Relaxed structures: AlAs/GaAs0.875P0.125 on GaAs0.875Sb0.125(001)

Each layer is strained to the substrate's lattice, and an alloy is one quasirandom cell.

Bulk GaAs0.875P0.125, strained in its (001) plane (GaAs0.875P0.125), relaxed in r2SCAN+rVV10:
{"group": "C2", "cell": {"a": 11.416, "b": 11.416, "c": 11.095, "beta": 90.0}, "sites": [["As", "4c", 0.124, 0.6251, 0.6261], ["As", "4c", 0.1249, 0.874, 0.3738], ["As", "4c", 0.1249, 0.3759, 0.8762], ["As", "4c", 0.1251, 0.376, 0.3739], ["As", "4c", 0.1251, 0.8741, 0.876], ["As", "4c", 0.126, 0.1251, 0.1239], ["As", "4c", 0.126, 0.1249, 0.6261], ["Ga", "2a", 0, 0.5055, 0], ["Ga", "2a", 0, 0.9998, 0], ["Ga", "2b", 0, 0.5, 0.5], ["Ga", "2b", 0, 0.9991, 0.5], ["Ga", "4c", 0.0003, 0.2506, 0.2491], ["Ga", "4c", 0.0027, 0.7472, 0.2463], ["Ga", "4c", 0.2466, 0.5024, 0.2455], ["Ga", "4c", 0.247, 0.7474, 0.0034], ["Ga", "4c", 0.2495, 0.7504, 0.5007], ["Ga", "4c", 0.2498, 0.4999, 0.7501], ["P", "4c", 0.124, 0.625, 0.1238]]}

A superlattice of the two layers (24 Al, 45 As, 24 Ga and 3 P atoms), relaxed in r2SCAN:
96
Lattice="8.0723 0 0 0 8.0723 0 0 0 33.5173" pbc="T T T"
Al 4.048 0.001 0.706
Al 8.06 0.005 0.698
Al -0.001 4.031 0.716
Al 4.037 4.035 0.724
As 2.016 0.002 2.098
As 6.056 0.002 2.12
As 2.016 4.034 2.121
As 6.056 4.034 2.124
Al 2.017 2.014 3.519
Al 6.055 2.017 3.526
Al 2.016 6.059 3.515
Al 6.056 6.055 3.522
As 0.002 2.016 4.928
As 4.034 2.016 4.926
As 0.002 6.056 4.926
As 4.034 6.056 4.922
Al 0 0 6.332
Al 0.001 4.037 6.33
Al 4.035 4.037 6.328
Al 4.036 8.072 6.33
As 2.019 0 7.735
As 6.054 0 7.735
As 2.019 4.036 7.735
As 6.054 4.036 7.735
Al 2.018 2.018 9.138
Al 6.054 2.017 9.14
Al 2.018 6.055 9.139
Al 6.054 6.055 9.141
As 0.002 2.016 10.543
As 4.035 2.016 10.544
As 0.002 6.056 10.544
As 4.035 6.056 10.544
Al 0.001 4.036 11.944
Al 4.036 4.037 11.945
Al 0.005 0 11.952
Al 4.031 0 11.953
As 6.054 0 13.348
As 2.018 4.036 13.348
As 6.055 4.036 13.344
As 2.018 0 13.371
Al 6.054 2.019 14.748
Al 6.057 6.053 14.747
Al 2.019 2.03 14.767
Al 2.016 6.042 14.766
As 4.046 2.028 16.154
As 8.063 2.028 16.153
As 4.046 6.043 16.154
As 8.063 6.044 16.155
Ga 4.041 0 17.542
Ga 8.068 0.002 17.543
Ga 4.084 4.035 17.581
Ga 8.025 4.035 17.58
As 2.017 0.002 18.936
As 6.056 0.002 18.942
As 2.016 4.034 18.934
P 6.056 4.034 18.94
Ga 2.014 2.021 20.334
Ga 6.058 2.065 20.302
Ga 6.056 6.008 20.294
Ga 2.017 6.052 20.326
As 4.043 2.025 21.71
As 8.065 2.027 21.731
As 4.043 6.047 21.706
As 8.066 6.046 21.712
Ga 4.043 -0.001 23.101
Ga 0 4.048 23.132
Ga 4.036 4.037 23.111
Ga 8.065 8.062 23.118
As 2.028 4.046 24.519
As 6.044 4.046 24.518
As 2.027 8.063 24.516
As 6.045 8.063 24.516
Ga 2.022 2.024 25.903
Ga 6.051 2.018 25.894
Ga 2.067 6.048 25.943
Ga 6.007 6.055 25.934
As 4.043 2.024 27.297
As 8.065 2.024 27.294
P 4.044 6.047 27.297
As 8.066 6.049 27.292
Ga 4.04 8.025 28.636
Ga 8.025 4.04 28.703
Ga 4.08 4.082 28.671
Ga 8.07 8.07 28.675
As 2.024 4.046 30.043
P 6.045 4.047 30.044
As 2.028 8.063 30.048
As 6.045 8.063 30.051
Ga 2.029 2.022 31.432
Ga 6.042 2.066 31.393
Ga 6.054 6.007 31.415
Ga 2.018 6.05 31.451
As 4.046 2.028 32.834
As 8.062 2.027 32.813
As 4.045 6.045 32.84
As 8.063 6.045 32.837
